Relaxed structures from a DFT study of an adatom of F on free-standing monolayer GaTe

They can include metastable forms and reference structures, such as a clean host or a free molecule. Learned potentials proposed many of the starting structures, and made any amorphous part.

A slab (FGa72Te72, charge -1), relaxed in HSE06:
145
Lattice="24.5458 0 0 -12.2729 21.2573 0 0 0 21" pbc="T T F"
Te 4.072 2.352 6.947
Te 8.173 2.364 6.919
Te 12.273 2.363 6.916
Te 16.372 2.364 6.919
Te 20.473 2.352 6.947
Te -2.047 5.893 6.934
Te 2.047 5.893 6.934
Te 6.133 5.897 6.92
Te 10.226 5.905 6.915
Te 14.319 5.905 6.915
Te 18.413 5.897 6.92
Te -4.091 9.448 6.909
Te 0 9.445 6.915
Te 4.091 9.448 6.909
Te 8.182 9.448 6.917
Te 12.273 9.449 6.916
Te 16.364 9.448 6.917
Te -6.136 12.991 6.909
Te -2.046 12.99 6.914
Te 2.046 12.99 6.914
Te 6.136 12.991 6.909
Te 10.233 12.997 6.919
Te 14.313 12.997 6.919
Te -8.193 16.538 6.934
Te -4.093 16.535 6.913
Te 0 16.534 6.913
Te 4.093 16.535 6.913
Te 8.193 16.538 6.934
Te 12.273 16.554 6.947
Te -6.146 20.084 6.933
Te -2.045 20.076 6.908
Te 2.045 20.076 6.908
Te 6.146 20.084 6.934
Te 0 2.286 6.965
Te -10.292 20.114 6.956
Te 10.291 20.114 6.955
Ga -1.982 3.506 8.166
Ga 1.981 3.505 8.166
Ga 6.114 3.53 8.174
Ga 10.221 3.54 8.164
Ga 14.325 3.54 8.164
Ga 18.431 3.53 8.174
Ga -4.085 7.084 8.163
Ga 0 7.078 8.167
Ga 4.085 7.084 8.163
Ga 8.175 7.082 8.164
Ga 12.273 7.086 8.164
Ga 16.37 7.082 8.164
Ga -6.132 10.631 8.16
Ga -2.045 10.625 8.162
Ga 2.045 10.625 8.162
Ga 6.132 10.631 8.16
Ga 10.227 10.637 8.165
Ga 14.318 10.637 8.165
Ga -8.18 14.178 8.163
Ga -4.093 14.174 8.161
Ga 0 14.172 8.161
Ga 4.094 14.174 8.161
Ga 8.18 14.178 8.163
Ga 12.273 14.197 8.175
Ga -6.143 17.719 8.165
Ga -2.049 17.716 8.161
Ga 2.049 17.716 8.161
Ga 6.143 17.719 8.165
Ga -10.227 17.79 8.164
Ga 10.228 17.791 8.164
Ga -8.248 21.22 8.165
Ga 8.248 21.22 8.165
Ga -4.096 21.253 8.162
Ga 0 21.253 8.159
Ga 4.096 21.253 8.162
Ga 12.272 21.248 8.833
Ga 4.081 0.01 10.621
Ga 8.191 -0.001 10.611
Ga 16.354 -0.001 10.611
Ga 20.465 0.01 10.621
Ga 2.05 3.53 10.622
Ga 6.129 3.538 10.626
Ga 10.224 3.541 10.616
Ga 14.322 3.541 10.616
Ga 18.417 3.539 10.626
Ga 22.495 3.531 10.622
Ga -4.095 7.095 10.613
Ga 0 7.083 10.619
Ga 4.095 7.095 10.613
Ga 8.179 7.084 10.617
Ga 12.273 7.086 10.616
Ga 16.367 7.084 10.617
Ga -6.133 10.632 10.613
Ga -2.045 10.627 10.615
Ga 2.045 10.627 10.615
Ga 6.133 10.632 10.613
Ga 10.228 10.634 10.617
Ga 14.318 10.634 10.617
Ga -8.176 14.165 10.612
Ga -4.092 14.173 10.615
Ga 0 14.172 10.613
Ga 4.092 14.173 10.615
Ga 8.176 14.165 10.612
Ga 12.273 14.182 10.627
Ga -6.139 17.716 10.617
Ga -2.047 17.715 10.614
Ga 2.047 17.715 10.614
Ga 6.139 17.716 10.617
Ga 10.241 17.722 10.621
Ga 14.305 17.721 10.621
Ga 0 21.253 10.612
Te 4.094 2.363 11.895
Te 8.186 2.361 11.87
Te 12.273 2.36 11.862
Te 16.36 2.361 11.871
Te 20.451 2.363 11.895
Te -2.061 5.921 11.863
Te 2.061 5.92 11.863
Te 6.137 5.908 11.871
Te 10.228 5.905 11.866
Te 14.318 5.906 11.866
Te 18.409 5.909 11.871
Te 8.18 9.449 11.863
Te 12.273 9.447 11.866
Te 16.365 9.449 11.863
Te -4.093 9.455 11.869
Te 0 9.451 11.868
Te 4.093 9.455 11.869
Te -6.132 12.987 11.868
Te -2.045 12.991 11.863
Te 2.045 12.991 11.863
Te 6.132 12.986 11.868
Te 10.225 12.989 11.871
Te 14.321 12.989 11.871
Te -8.177 16.515 11.861
Te -4.088 16.532 11.867
Te 0 16.533 11.862
Te 4.088 16.532 11.867
Te 8.177 16.515 11.86
Te 12.273 16.533 11.893
Te -6.116 20.082 11.86
Te -2.039 20.075 11.868
Te 2.039 20.075 11.868
Te 6.116 20.082 11.86
Te 0 2.628 12.09
Te -9.999 19.946 12.09
Te 9.999 19.946 12.091
Ga 0 0.002 12.293
F 0 0.001 14.092

A slab (FGa72Te72, charge +1), relaxed in rev-vdW-DF2:
145
Lattice="24.6431 0 0 -12.3216 21.3416 0 0 0 21" pbc="T T F"
Te 10.115 20.067 6.851
Te 8.122 16.484 6.955
Te 6.015 20.134 6.955
Te 20.548 2.486 7.094
Te 4.039 16.56 7.101
Te 12.427 16.552 7.094
Te 12.287 2.374 7.212
Te 16.404 2.393 7.158
Te 10.249 5.917 7.236
Te 14.363 5.936 7.204
Te 18.473 5.955 7.203
Te 4.077 9.431 7.244
Te -4.104 9.483 7.232
Te 8.199 9.454 7.212
Te 12.322 9.471 7.204
Te 16.43 9.486 7.217
Te -6.161 13.045 7.233
Te -2.071 13.032 7.236
Te 2.021 13.007 7.199
Te 6.127 12.979 7.16
Te 10.274 13.01 7.158
Te 14.394 13.021 7.204
Te -0.047 16.589 7.199
Te -2.116 20.156 7.243
Te 1.982 20.158 7.159
Te 8.173 2.368 7.29
Te -2.039 5.911 7.294
Te 6.137 5.894 7.29
Te -0.007 9.45 7.261
Te -8.222 16.62 7.294
Te -4.141 16.61 7.262
Te 4.064 2.346 7.392
Te 2.018 5.836 7.361
Te -6.258 20.171 7.361
Te -0.038 2.277 7.505
Te -10.369 20.169 7.505
Ga 20.398 0.012 8.109
Ga 10.209 17.659 8.109
Ga 6.13 17.767 8.273
Ga 18.462 3.568 8.435
Ga 4.088 14.207 8.43
Ga 8.189 14.19 8.386
Ga 12.321 14.205 8.435
Ga 2.026 17.779 8.429
Ga 11.973 21.14 8.421
Ga 4.062 21.339 8.385
Ga 12.282 0.003 8.488
Ga 10.255 3.556 8.528
Ga 14.353 3.563 8.469
Ga 8.207 7.103 8.528
Ga 12.312 7.108 8.498
Ga 16.414 7.118 8.493
Ga 20.519 7.12 8.514
Ga 6.144 10.635 8.488
Ga 10.262 10.649 8.47
Ga -2.058 10.665 8.525
Ga 2.044 10.657 8.52
Ga 14.371 10.656 8.493
Ga 18.478 10.668 8.506
Ga -4.115 14.227 8.525
Ga -0.01 14.222 8.492
Ga 16.426 14.21 8.514
Ga -2.07 17.783 8.52
Ga 8.186 0.003 8.57
Ga 6.153 3.552 8.612
Ga 22.526 3.568 8.599
Ga -0.008 7.112 8.592
Ga 4.096 7.088 8.57
Ga 14.353 17.724 8.599
Ga -6.166 17.779 8.592
Ga 4.074 0.024 8.734
Ga 2.058 3.516 8.734
Ga 20.448 0.138 10.565
Ga 10.343 17.639 10.565
Ga 6.179 17.795 10.731
Ga 16.481 -0.001 10.846
Ga 8.24 14.273 10.847
Te 10.766 20.443 10.794
Ga 12.355 0.004 10.944
Ga 14.376 3.558 10.926
Ga 18.482 3.563 10.898
Ga 6.181 10.698 10.945
Ga 10.269 10.671 10.926
Ga 0.011 14.234 10.949
Ga 4.12 14.241 10.885
Ga 12.327 14.225 10.898
Ga 2.071 17.789 10.885
Ga 8.259 0.005 11.025
Ga 10.285 3.563 10.985
Ga 0.004 7.134 11.046
Ga 8.228 7.125 10.985
Ga 12.323 7.115 10.956
Ga 16.42 7.113 10.95
Ga 20.522 7.132 10.97
Ga 4.134 7.15 11.025
Ga -6.162 10.67 10.964
Ga -2.051 10.677 10.983
Ga 2.062 10.686 10.977
Ga 14.37 10.664 10.95
Ga -4.101 14.227 10.983
Ga 16.438 14.206 10.97
Ga -6.142 17.778 11.046
Ga -2.036 17.784 10.978
Ga 6.189 3.573 11.071
Ga 22.572 3.574 11.063
Ga 14.381 17.761 11.063
Ga 4.157 0.037 11.188
Ga 2.11 3.582 11.188
Te 8.28 16.73 12.029
Te 6.307 20.148 12.028
Te 4.178 16.64 12.111
Te 16.449 2.347 12.162
Te 20.513 2.272 12.175
Te 12.352 2.367 12.235
Te 14.379 5.918 12.227
Te 18.478 5.905 12.22
Te 8.226 9.514 12.235
Te 12.314 9.493 12.228
Te 16.424 9.482 12.237
Te 14.353 13.05 12.221
Te -2.036 13.052 12.25
Te 2.086 13.077 12.218
Te 6.2 13.11 12.166
Te 10.257 13.072 12.162
Te 0.047 16.61 12.218
Te 12.224 16.629 12.175
Te 2.132 20.156 12.166
Te 8.258 2.376 12.308
Te 10.284 5.937 12.258
Te -2.088 5.961 12.299
Te 2.085 6.007 12.347
Te 6.187 5.964 12.308
Te -4.114 9.493 12.256
Te 0.006 9.52 12.285
Te 4.135 9.541 12.263
Te -6.157 13.032 12.257
Te -8.202 16.553 12.3
Te -4.074 16.587 12.286
Te -6.077 20.144 12.347
Te -1.991 20.152 12.263
Te 4.168 2.406 12.449
Te 0.003 2.684 12.618
Te -9.995 20.002 12.618
Ga 0.091 0.052 12.651
F 11.565 20.904 14.149

A slab (FGa72Te72, net moment 1 μB), relaxed in rev-vdW-DF2:
145
Lattice="24.6431 0 0 -12.3216 21.3416 0 0 0 21" pbc="T T F"
Te 4.107 2.373 6.923
Te 8.213 2.374 6.91
Te 12.322 2.373 6.903
Te 16.431 2.374 6.911
Te 20.536 2.371 6.924
Te -2.055 5.928 6.921
Te 2.055 5.929 6.921
Te 6.162 5.926 6.911
Te 10.269 5.929 6.903
Te 14.375 5.928 6.903
Te 18.481 5.925 6.912
Te -4.107 9.486 6.901
Te 0 9.482 6.91
Te 4.107 9.487 6.9
Te 8.215 9.484 6.903
Te 12.322 9.484 6.903
Te 16.428 9.484 6.904
Te -6.159 13.04 6.9
Te -2.054 13.041 6.905
Te 2.053 13.042 6.905
Te 6.159 13.041 6.899
Te 10.271 13.041 6.909
Te 14.372 13.041 6.91
Te -8.214 16.597 6.918
Te -4.109 16.6 6.908
Te 0 16.599 6.904
Te 4.109 16.6 6.907
Te 8.215 16.598 6.919
Te 12.32 16.598 6.921
Te -6.159 20.157 6.918
Te -2.051 20.155 6.899
Te 2.053 20.155 6.899
Te 6.161 20.157 6.92
Te -10.29 20.169 7.05
Te 0.001 2.345 7.054
Te 10.292 20.17 7.052
Ga 4.131 0.008 8.211
Ga 8.225 0.002 8.184
Ga 12.322 0 8.178
Ga 16.42 0.002 8.184
Ga 20.515 0.007 8.214
Ga 2.072 3.574 8.215
Ga 6.162 3.558 8.195
Ga 10.27 3.559 8.183
Ga 14.374 3.559 8.183
Ga 18.481 3.557 8.196
Ga 22.572 3.572 8.214
Ga -4.113 7.121 8.186
Ga 0 7.116 8.197
Ga 4.114 7.122 8.186
Ga 8.218 7.114 8.183
Ga 12.322 7.114 8.182
Ga 16.426 7.114 8.184
Ga -6.161 10.67 8.18
Ga -2.055 10.671 8.184
Ga 2.055 10.671 8.184
Ga 6.161 10.671 8.179
Ga 10.269 10.668 8.183
Ga 14.374 10.668 8.183
Ga -8.211 14.218 8.184
Ga -4.108 14.226 8.183
Ga 0 14.228 8.182
Ga 4.108 14.227 8.182
Ga 8.211 14.218 8.183
Ga 12.322 14.225 8.194
Ga -6.158 17.783 8.194
Ga -2.053 17.786 8.182
Ga 2.053 17.786 8.182
Ga 6.158 17.783 8.195
Ga 10.263 17.761 8.212
Ga 14.38 17.76 8.209
Ga 0.002 -0.001 8.523
Ga 8.233 0 10.639
Ga 12.322 -0.001 10.635
Ga 16.411 0.001 10.639
Ga 10.271 3.56 10.64
Ga 14.372 3.56 10.64
Ga -4.117 7.129 10.642
Ga 4.118 7.13 10.641
Ga 8.219 7.115 10.64
Ga 12.322 7.114 10.639
Ga 16.425 7.115 10.641
Ga -6.16 10.671 10.637
Ga -2.055 10.672 10.641
Ga 2.055 10.672 10.641
Ga 6.161 10.671 10.636
Ga 10.269 10.666 10.639
Ga 14.374 10.667 10.64
Ga -8.206 14.212 10.639
Ga -4.107 14.226 10.64
Ga 0 14.228 10.638
Ga 4.107 14.226 10.64
Ga 8.206 14.211 10.639
Ga -2.052 17.785 10.639
Ga 2.052 17.785 10.639
Ga 4.148 0.032 10.665
Ga 20.498 0.031 10.668
Ga 2.103 3.575 10.669
Ga 6.168 3.561 10.654
Ga 18.475 3.561 10.655
Ga 22.542 3.574 10.668
Ga 0 7.117 10.654
Ga 12.321 14.219 10.653
Ga 10.275 17.735 10.667
Ga 14.367 17.733 10.663
Ga -6.158 17.783 10.65
Ga 6.157 17.782 10.651
Te 8.224 2.371 11.921
Te 12.321 2.37 11.916
Te 16.419 2.371 11.922
Te 6.166 5.936 11.922
Te 10.271 5.929 11.919
Te 14.373 5.929 11.919
Te 18.477 5.936 11.923
Te -2.072 5.958 11.931
Te 2.073 5.96 11.931
Te -4.112 9.494 11.921
Te 0 9.492 11.922
Te 4.112 9.495 11.921
Te 8.214 9.485 11.915
Te 12.322 9.482 11.919
Te 16.429 9.486 11.916
Te -6.155 13.034 11.92
Te -2.052 13.043 11.917
Te 2.052 13.043 11.917
Te 6.155 13.034 11.919
Te 10.263 13.033 11.921
Te 14.38 13.034 11.921
Te -8.198 16.569 11.928
Te -4.102 16.596 11.92
Te 0 16.598 11.916
Te 4.1 16.595 11.921
Te 8.196 16.567 11.928
Te -6.125 20.156 11.928
Te -2.043 20.155 11.919
Te 2.044 20.155 11.919
Te 6.125 20.156 11.929
Te 4.129 2.382 11.97
Te 20.515 2.382 11.97
Te 12.322 16.575 11.967
Te 0 2.636 12.068
Te -10.045 20.026 12.056
Te 10.04 20.023 12.069
Ga -0.002 0.003 12.286
F 0.003 -0.002 14.101

A slab (FGa72Te72, charge -1), relaxed in rev-vdW-DF2:
145
Lattice="24.6431 0 0 -12.3216 21.3416 0 0 0 21" pbc="T T F"
Te 4.088 2.36 7.205
Te 8.202 2.372 7.174
Te 12.322 2.373 7.156
Te 16.442 2.372 7.175
Te 20.555 2.36 7.206
Te -2.047 5.916 7.183
Te 2.047 5.916 7.183
Te 6.156 5.917 7.174
Te 10.266 5.927 7.159
Te 14.377 5.927 7.159
Te 18.488 5.917 7.175
Te -4.106 9.483 7.152
Te 0 9.476 7.172
Te 4.106 9.483 7.152
Te 8.216 9.484 7.157
Te 12.322 9.487 7.159
Te 16.427 9.484 7.156
Te -6.162 13.044 7.152
Te -2.054 13.042 7.156
Te 2.054 13.042 7.156
Te 6.162 13.044 7.153
Te 10.275 13.052 7.175
Te 14.368 13.052 7.174
Te -8.222 16.611 7.182
Te -4.115 16.604 7.172
Te 0 16.6 7.156
Te 4.116 16.604 7.172
Te 8.222 16.611 7.183
Te 12.322 16.621 7.205
Te -6.174 20.157 7.182
Te -2.056 20.156 7.152
Te 2.056 20.156 7.153
Te 6.175 20.156 7.183
Te 0 2.244 7.425
Te -10.377 20.219 7.424
Te 10.378 20.219 7.425
Ga 12.322 -0.002 8.426
Ga 10.264 3.554 8.435
Ga 14.38 3.554 8.436
Ga -4.1 7.113 8.44
Ga 4.101 7.113 8.44
Ga 8.21 7.112 8.435
Ga 12.322 7.114 8.432
Ga 16.434 7.112 8.435
Ga -6.159 10.672 8.426
Ga -2.055 10.669 8.433
Ga 2.056 10.669 8.433
Ga 6.159 10.672 8.426
Ga 10.268 10.676 8.436
Ga 14.376 10.676 8.435
Ga -8.211 14.234 8.44
Ga -4.109 14.227 8.433
Ga 0 14.228 8.43
Ga 4.11 14.227 8.434
Ga 8.212 14.234 8.44
Ga -2.054 17.787 8.433
Ga 2.054 17.787 8.434
Ga -4.111 21.336 8.439
Ga 4.111 21.336 8.44
Ga 6.139 3.544 8.464
Ga 18.504 3.544 8.464
Ga -2.045 3.558 8.503
Ga 2.046 3.558 8.502
Ga 0 7.103 8.462
Ga 12.322 14.253 8.464
Ga -10.263 17.791 8.502
Ga -6.17 17.79 8.462
Ga 6.17 17.79 8.462
Ga 10.264 17.791 8.503
Ga -8.217 21.334 8.502
Ga 8.218 21.334 8.503
Ga 0.001 -0.001 9.203
Ga 6.14 3.544 10.923
Ga 18.504 3.544 10.923
Ga 10.265 3.556 10.892
Ga 14.378 3.556 10.892
Ga -4.111 7.135 10.895
Ga 0 7.113 10.922
Ga 4.112 7.135 10.895
Ga 8.212 7.112 10.892
Ga 12.322 7.114 10.889
Ga 16.431 7.112 10.892
Ga -6.159 10.672 10.882
Ga -2.056 10.673 10.89
Ga 2.056 10.673 10.89
Ga 6.159 10.672 10.882
Ga 10.268 10.674 10.892
Ga 14.375 10.674 10.892
Ga -8.198 14.213 10.895
Ga -4.106 14.225 10.89
Ga 0 14.228 10.887
Ga 4.106 14.225 10.891
Ga 8.198 14.213 10.896
Ga 12.322 14.252 10.923
Ga -10.24 17.748 10.95
Ga -6.161 17.785 10.921
Ga -2.05 17.785 10.89
Ga 2.051 17.785 10.891
Ga 6.162 17.785 10.922
Ga -4.086 21.335 10.895
Ga 0 21.339 10.882
Ga 4.087 21.335 10.896
Ga -2.071 3.6 10.951
Ga 2.072 3.6 10.95
Ga 10.24 17.748 10.951
Ga -8.168 21.335 10.95
Ga 8.169 21.335 10.951
Ga 0 0 11.959
Te 4.111 2.373 12.236
Te 8.223 2.368 12.172
Te 12.322 2.369 12.163
Te 16.421 2.369 12.173
Te 20.532 2.373 12.237
Te 6.163 5.937 12.172
Te 10.27 5.929 12.166
Te 14.374 5.929 12.166
Te 18.481 5.937 12.173
Te -2.083 5.989 12.208
Te 2.084 5.989 12.208
Te -4.115 9.502 12.169
Te 0 9.502 12.17
Te 4.116 9.502 12.169
Te 8.213 9.486 12.163
Te 12.322 9.483 12.166
Te 16.431 9.486 12.162
Te -6.15 13.026 12.169
Te -2.051 13.044 12.164
Te 2.051 13.044 12.165
Te 6.15 13.026 12.17
Te 10.262 13.036 12.173
Te 14.382 13.036 12.172
Te -8.176 16.543 12.208
Te 8.177 16.543 12.208
Te -4.093 16.591 12.169
Te 0 16.596 12.165
Te 4.093 16.591 12.17
Te 12.322 16.595 12.237
Te -6.093 20.151 12.208
Te -2.034 20.155 12.169
Te 2.035 20.155 12.169
Te 6.093 20.151 12.209
Te 0 2.665 12.346
Te -10.013 20.009 12.346
Te 10.014 20.009 12.347
F 0.001 0 13.848
